Relaxed surfaces of SrBa2In2O6 (I4/mmm)

Miller indices refer to the conventional cell with roughly a = 4.2 Å, c = 21.1 Å. A slab's termination, or an adsorbate's site, needn't be the most stable one. Unless it was free, the lattice is the bulk crystal's, which may come from another functional.

A (001) slab with CO added as an adsorbate (8 Ba, 1 C, 8 In, 25 O and 4 Sr atoms), relaxed in r2SCAN with the first 24 atoms held:
46
Lattice="8.3288 0 0 0 8.3288 0 0 0 24.0581" pbc="T T F"
O 0 0 6.669
O 4.164 0 6.669
O 0 4.164 6.669
O 4.164 4.164 6.669
Ba 2.082 2.082 6.964
Ba 6.247 2.082 6.964
Ba 2.082 6.247 6.964
Ba 6.247 6.247 6.964
In 0 0 8.736
In 4.164 0 8.736
In 0 4.164 8.736
In 4.164 4.164 8.736
O 2.082 0 9.145
O 6.247 0 9.145
O 0 2.082 9.145
O 4.164 2.082 9.145
O 2.082 4.164 9.145
O 6.247 4.164 9.145
O 0 6.247 9.145
O 4.164 6.247 9.145
Sr 2.082 2.082 10.779
Sr 6.247 2.082 10.779
Sr 2.082 6.247 10.779
Sr 6.247 6.247 10.779
O 2.074 0.021 12.317
O 6.25 4.145 12.318
O 8.326 6.261 12.305
O 4.167 2.083 12.363
O 2.07 4.166 12.445
O 4.159 6.254 12.413
O 6.266 8.307 12.518
O 0.009 2.066 12.628
In 0.025 8.304 12.73
In 4.157 0.017 12.831
In 4.177 4.163 12.755
In 8.315 4.203 12.843
Ba 2.253 6.131 14.641
Ba 2.159 2.041 14.668
Ba 6.185 2.377 14.737
Ba 6.252 6.304 14.679
O 4.182 4.158 14.847
O 8.089 4.38 14.876
O 0.332 7.925 14.892
O 3.884 8.32 14.868
C 7.832 0.25 15.76
O 0.011 1.268 16.286

A (001) slab (8 Ba, 8 In, 24 O and 4 Sr atoms), relaxed in r2SCAN with the first 24 atoms held:
44
Lattice="8.3288 0 0 0 8.3288 0 0 0 24.0581" pbc="T T F"
O 0 0 6.669
O 4.164 0 6.669
O 0 4.164 6.669
O 4.164 4.164 6.669
Ba 2.082 2.082 6.964
Ba 6.247 2.082 6.964
Ba 2.082 6.247 6.964
Ba 6.247 6.247 6.964
In 0 0 8.736
In 4.164 0 8.736
In 0 4.164 8.736
In 4.164 4.164 8.736
O 2.082 0 9.145
O 6.247 0 9.145
O 0 2.082 9.145
O 4.164 2.082 9.145
O 2.082 4.164 9.145
O 6.247 4.164 9.145
O 0 6.247 9.145
O 4.164 6.247 9.145
Sr 2.082 2.082 10.779
Sr 6.247 2.082 10.779
Sr 2.082 6.247 10.779
Sr 6.247 6.247 10.779
O 6.247 0.005 12.405
O 4.157 2.081 12.376
O 2.082 4.167 12.416
O 6.246 4.156 12.416
O 8.324 6.246 12.363
O 2.082 8.324 12.424
O 0.004 2.081 12.467
O 4.166 6.245 12.454
In 4.167 4.165 12.822
In 8.328 4.165 12.822
In 0 8.326 12.821
In 4.167 8.326 12.822
Ba 2.161 2.09 14.588
Ba 6.166 2.07 14.594
Ba 2.01 6.235 14.595
Ba 6.332 6.253 14.599
O 4.188 0.163 14.886
O 4.145 4.001 14.886
O 0.016 4.339 14.886
O 8.31 8.16 14.885
